Relaxed surfaces of NiAl (Pm-3m)

Miller indices refer to the conventional cell with roughly a = 2.9 Å. A slab's termination, or an adsorbate's site, needn't be the most stable one. Unless it was free, the lattice is the bulk crystal's, which may come from another functional.

A (110) slab with H2O added as an adsorbate (Al20H2Ni20O), relaxed in r2SCAN with the first 24 atoms held:
43
Lattice="5.7267 4.0494 0 -5.7267 4.0494 0 0 0 22.0788" pbc="T T F"
Al -4.295 4.049 5.668
Al -1.432 4.049 5.668
Al 1.432 4.049 5.668
Al 4.295 4.049 5.668
Ni -2.863 2.025 5.844
Ni 0 2.025 5.844
Ni 2.863 2.025 5.844
Ni 0 6.074 5.844
Ni 0 0 7.785
Al -1.432 2.025 7.759
Al 1.432 2.025 7.759
Ni -2.863 4.049 7.785
Ni 0 4.049 7.785
Ni 2.863 4.049 7.785
Al -1.432 6.074 7.759
Al 1.432 6.074 7.759
Ni -2.863 2.025 9.789
Ni 0 2.025 9.789
Ni 2.863 2.025 9.789
Al -4.295 4.049 9.789
Al -1.432 4.049 9.789
Al 1.432 4.049 9.789
Al 4.295 4.049 9.789
Ni 0 6.074 9.789
Al -1.432 2.026 11.806
Al 1.432 2.029 11.822
Ni -5.713 4.05 11.828
Ni -2.884 4.05 11.828
Ni -0.003 4.049 11.788
Ni 2.872 4.05 11.788
Al -1.431 6.074 11.806
Al 1.432 6.07 11.822
Ni -2.855 2.024 13.721
Ni -0.008 2.026 13.721
Ni -2.854 6.075 13.72
Ni -0.008 6.073 13.722
Al -1.415 4.049 13.892
Al 1.437 4.049 13.917
Al 4.278 4.049 13.914
Al -4.31 4.049 14.053
O -4.178 4.059 16.109
H -3.634 3.287 16.336
H -3.652 4.847 16.324

A (110) slab with H2O added as an adsorbate (Al20H2Ni20O), relaxed in r2SCAN with the first 24 atoms held:
43
Lattice="5.7267 4.0494 0 -5.7267 4.0494 0 0 0 22.0788" pbc="T T F"
Al -4.295 4.049 5.668
Al -1.432 4.049 5.668
Al 1.432 4.049 5.668
Al 4.295 4.049 5.668
Ni -2.863 2.025 5.844
Ni 0 2.025 5.844
Ni 2.863 2.025 5.844
Ni 0 6.074 5.844
Ni 0 0 7.785
Al -1.432 2.025 7.759
Al 1.432 2.025 7.759
Ni -2.863 4.049 7.785
Ni 0 4.049 7.785
Ni 2.863 4.049 7.785
Al -1.432 6.074 7.759
Al 1.432 6.074 7.759
Ni -2.863 2.025 9.789
Ni 0 2.025 9.789
Ni 2.863 2.025 9.789
Al -4.295 4.049 9.789
Al -1.432 4.049 9.789
Al 1.432 4.049 9.789
Al 4.295 4.049 9.789
Ni 0 6.074 9.789
Al -1.426 2.025 11.803
Al 1.432 2.03 11.823
Ni -5.709 4.047 11.829
Ni -2.881 4.047 11.828
Ni -0.008 4.051 11.789
Ni 2.871 4.051 11.789
Al -1.438 6.074 11.803
Al 1.431 6.071 11.827
Ni -2.837 2.025 13.715
Ni -0.003 2.025 13.725
Ni -2.86 6.074 13.725
Ni -0.028 6.075 13.715
Al -1.415 4.052 13.907
Al 1.432 4.058 13.909
Al 4.278 4.052 13.907
Al -4.295 4.065 14.062
O -4.296 3.727 16.108
H -3.527 3.141 16.228
H 0.66 7.193 16.23

A (110) slab with NH3 added as an adsorbate (Al20H3NNi20), relaxed in r2SCAN with the first 24 atoms held:
44
Lattice="5.7267 4.0494 0 -5.7267 4.0494 0 0 0 22.0788" pbc="T T F"
Al -4.295 4.049 5.668
Al -1.432 4.049 5.668
Al 1.432 4.049 5.668
Al 4.295 4.049 5.668
Ni -2.863 2.025 5.844
Ni 0 2.025 5.844
Ni 2.863 2.025 5.844
Ni 0 6.074 5.844
Ni 0 0 7.785
Al -1.432 2.025 7.759
Al 1.432 2.025 7.759
Ni -2.863 4.049 7.785
Ni 0 4.049 7.785
Ni 2.863 4.049 7.785
Al -1.432 6.074 7.759
Al 1.432 6.074 7.759
Ni -2.863 2.025 9.789
Ni 0 2.025 9.789
Ni 2.863 2.025 9.789
Al -4.295 4.049 9.789
Al -1.432 4.049 9.789
Al 1.432 4.049 9.789
Al 4.295 4.049 9.789
Ni 0 6.074 9.789
Al -1.431 2.029 11.821
Al 1.432 2.024 11.801
Ni -2.869 4.047 11.786
Ni 0.005 4.048 11.786
Ni 2.883 4.049 11.84
Ni 5.707 4.049 11.841
Al -1.432 6.067 11.82
Al 1.432 6.073 11.801
Ni 0.014 2.027 13.718
Ni 2.852 2.025 13.716
Ni 0.011 6.073 13.715
Ni 2.851 6.076 13.718
Al -4.273 4.051 13.897
Al -1.432 4.05 13.906
Al 1.41 4.052 13.897
Al 4.295 4.052 14.081
N 4.296 4.024 16.167
H 3.466 3.543 16.505
H 4.305 4.971 16.535
H -0.612 7.575 16.504

A (110) slab with NH3 added as an adsorbate (Al20H3NNi20), relaxed in r2SCAN with the first 24 atoms held:
44
Lattice="5.7267 4.0494 0 -5.7267 4.0494 0 0 0 22.0788" pbc="T T F"
Al -4.295 4.049 5.668
Al -1.432 4.049 5.668
Al 1.432 4.049 5.668
Al 4.295 4.049 5.668
Ni -2.863 2.025 5.844
Ni 0 2.025 5.844
Ni 2.863 2.025 5.844
Ni 0 6.074 5.844
Ni 0 0 7.785
Al -1.432 2.025 7.759
Al 1.432 2.025 7.759
Ni -2.863 4.049 7.785
Ni 0 4.049 7.785
Ni 2.863 4.049 7.785
Al -1.432 6.074 7.759
Al 1.432 6.074 7.759
Ni -2.863 2.025 9.789
Ni 0 2.025 9.789
Ni 2.863 2.025 9.789
Al -4.295 4.049 9.789
Al -1.432 4.049 9.789
Al 1.432 4.049 9.789
Al 4.295 4.049 9.789
Ni 0 6.074 9.789
Ni 0 0.003 11.822
Ni 0 4.048 11.82
Ni -2.862 4.05 11.771
Ni 2.862 4.05 11.771
Al -1.433 6.075 11.811
Al 1.433 6.075 11.811
Al -1.405 2.025 11.861
Al 1.405 2.025 11.861
Ni -2.862 2.025 13.734
Ni 2.862 2.025 13.734
Ni 0 6.077 13.75
Al -4.259 4.014 13.859
Al 4.259 4.014 13.859
Al -1.461 4.085 13.859
Al 1.461 4.085 13.859
Ni 0 2.018 13.976
N 0 1.991 16.059
H 0 1.045 16.427
H -0.825 2.46 16.417
H 0.825 2.46 16.417
